Relaxed point defects in Ti4Ta2C5 (C2/m)

Each is one defect in a periodic cell, named by the atoms that it adds and removes. Nearby atoms may have rearranged, and its site needn't be the most stable one. Unless it was free, the lattice is the bulk crystal's, which may come from another functional.

O in place of one C atom (C29OTa12Ti24), relaxed in r2SCAN:
66
Lattice="3.61 0 -10.0613 -4.4515 -4.6566 -10.0714 -8.903 0 -20.1428" pbc="T T T"
Ta -7.859 -4.654 -34.053
C -7.076 -3.089 -32.72
Ti -8.819 -2.998 -31.438
Ti -6.128 -1.66 -31.449
C -5.294 -3.097 -30.204
C -7.976 -1.552 -30.203
Ti -7.138 -2.999 -28.957
C -8.883 -3.089 -27.694
C -6.195 -1.542 -27.689
Ta -8.089 -4.653 -26.359
Ti -10.624 -3.005 -26.419
Ti -5.253 -2.999 -26.421
Ti -7.938 -1.652 -26.42
Ta -5.381 -0.038 -26.313
C -7.097 -3.097 -25.174
C -9.784 -1.559 -25.176
C -4.415 -1.552 -25.175
Ti -8.946 -2.999 -23.933
Ti -3.572 -2.998 -23.94
Ti -6.263 -1.66 -23.928
C -5.315 -3.089 -22.657
C -8 -1.567 -22.658
C -2.625 -1.568 -22.653
Ti -7.055 -2.999 -21.383
Ti -1.683 -2.999 -21.38
Ti -4.369 -1.658 -21.383
Ta -4.532 -4.654 -21.325
Ta -7.211 -0.001 -21.322
Ta -1.837 -0.001 -21.315
C -0.845 -4.653 -20.127
C -3.527 -3.097 -20.131
C -6.217 -1.559 -20.14
C -0.848 -1.566 -20.122
C -3.527 -0.001 -20.131
Ta -7.912 -4.653 -18.957
Ta -5.218 -0.005 -18.951
Ti -5.377 -3.005 -18.897
Ti -8.063 -1.652 -18.896
Ti -2.708 -1.636 -18.916
C -7.118 -3.089 -17.622
O -1.744 -3.064 -17.617
C -4.416 -1.578 -17.621
Ti -6.16 -1.661 -16.357
Ti -3.503 -2.994 -16.33
Ti -0.78 -1.636 -16.318
C -2.643 -4.653 -15.108
C -5.326 -3.097 -15.113
C 0.039 -3.097 -15.104
C -2.64 -1.566 -15.113
C -5.331 0 -15.106
C 0.039 -0.001 -15.104
Ti -1.805 -2.999 -13.854
Ti -4.491 -1.655 -13.861
Ti 0.881 -1.658 -13.851
Ta -1.651 -0.001 -13.92
C -3.549 -3.092 -12.587
C -0.863 -1.568 -12.582
Ti -2.607 -1.655 -11.313
C -1.772 -3.097 -10.061
C -1.767 0 -10.068
Ta 1.893 -0.038 -8.922
Ti -3.595 -2.994 -8.844
Ti -0.938 -1.661 -8.817
C -2.682 -1.578 -7.552
Ta -1.88 -0.005 -6.222
Ta 0.113 -0.001 -3.852
